Relaxed point defects in Sr3Se2As2AlLi (P2/m)

Each is one defect in a periodic cell, named by the atoms that it adds and removes. Nearby atoms may have rearranged, and its site needn't be the most stable one. Unless it was free, the lattice is the bulk crystal's, which may come from another functional.

One Se vacancy (Al8As16Li8Se15Sr24), relaxed in r2SCAN+rVV10:
71
Lattice="7.5439 -8.5567 0.0086 7.5439 8.5567 0.0086 12.591 0 14.5203" pbc="T T T"
Sr 7.548 -4.282 0.009
Sr 3.786 -2.116 0.021
Sr 11.315 -2.142 0.014
Sr 0.003 0 0
Sr 7.536 0 0.015
Sr 3.786 2.116 0.021
Sr 11.315 2.142 0.014
Sr 7.548 4.282 0.009
Se 12.58 -4.292 1.845
Se 12.581 0 1.843
Se 12.58 4.292 1.845
Se 8.823 -6.423 1.854
Se 8.803 -2.137 1.851
Se 8.803 2.137 1.851
Se 8.823 6.423 1.854
Sr 10.062 -4.275 3.69
Sr 6.297 -2.12 3.658
Sr 13.855 -2.14 3.677
Sr 10.065 0 3.686
Sr 17.612 0 3.704
Sr 6.297 2.12 3.658
Sr 13.855 2.14 3.677
Sr 10.062 4.275 3.69
As 11.388 -6.415 5.571
As 11.389 -2.138 5.577
As 11.389 2.138 5.577
As 11.388 6.415 5.571
As 14.999 -4.289 5.666
As 7.461 0 5.659
As 15.009 0 5.669
As 14.999 4.289 5.666
Al 12.596 -4.277 6.388
Li 8.804 -2.135 6.381
Li 16.348 -2.145 6.389
Al 12.6 0 6.387
Al 20.144 0 6.385
Li 8.804 2.135 6.381
Li 16.348 2.145 6.389
Al 12.596 4.277 6.388
Al 15.081 -4.28 8.15
Li 11.327 -2.139 8.149
Al 7.539 0 8.141
Li 11.327 2.139 8.149
Al 15.081 4.28 8.15
Li 18.875 -2.137 8.156
Al 15.082 0 8.153
Li 18.875 2.137 8.156
As 12.676 -4.279 8.868
As 12.675 0 8.867
As 20.222 0 8.871
As 12.676 4.279 8.868
As 16.289 -6.415 8.961
As 16.291 -2.138 8.958
As 16.291 2.138 8.958
As 16.289 6.415 8.961
Sr 10.066 0 10.844
Sr 17.612 -4.276 10.854
Sr 13.828 -2.138 10.863
Sr 21.372 -2.142 10.874
Sr 17.616 0 10.851
Sr 13.828 2.138 10.863
Sr 21.372 2.142 10.874
Sr 17.612 4.276 10.854
Se 18.867 -6.419 12.689
Se 15.108 -4.263 12.708
Se 18.87 -2.138 12.695
Se 15.104 0 12.699
Se 22.633 0 12.713
Se 18.87 2.138 12.695
Se 15.108 4.263 12.708
Se 18.867 6.419 12.689
